Relaxed structures from a DFT study of gaseous TaI2; name: tantalum diiodide

They can include metastable forms and fragments. An ion may have rearranged or come apart. Learned potentials proposed many of the starting structures.

The neutral form of TaI2 (2 I and 1 Ta atoms, quartet), relaxed in ωB97X-D3(BJ):
3
pbc="F F F"
Ta 0 0 0
I 2.434 -0.059 0.946
I -2.434 0.059 -0.946

The cation of TaI2 (2 I and 1 Ta atoms, charge +1, triplet), relaxed in ωB97X-D3(BJ):
3
pbc="F F F"
Ta -0.038 -0.831 0.046
I 2.051 0.368 0.769
I -2.014 0.463 -0.815

The anion of TaI2 (2 I and 1 Ta atoms, charge -1, triplet), relaxed in ωB97X-D3(BJ):
3
pbc="F F F"
Ta 0 0 0
I -2.275 0.146 1.394
I 2.275 -0.146 -1.394
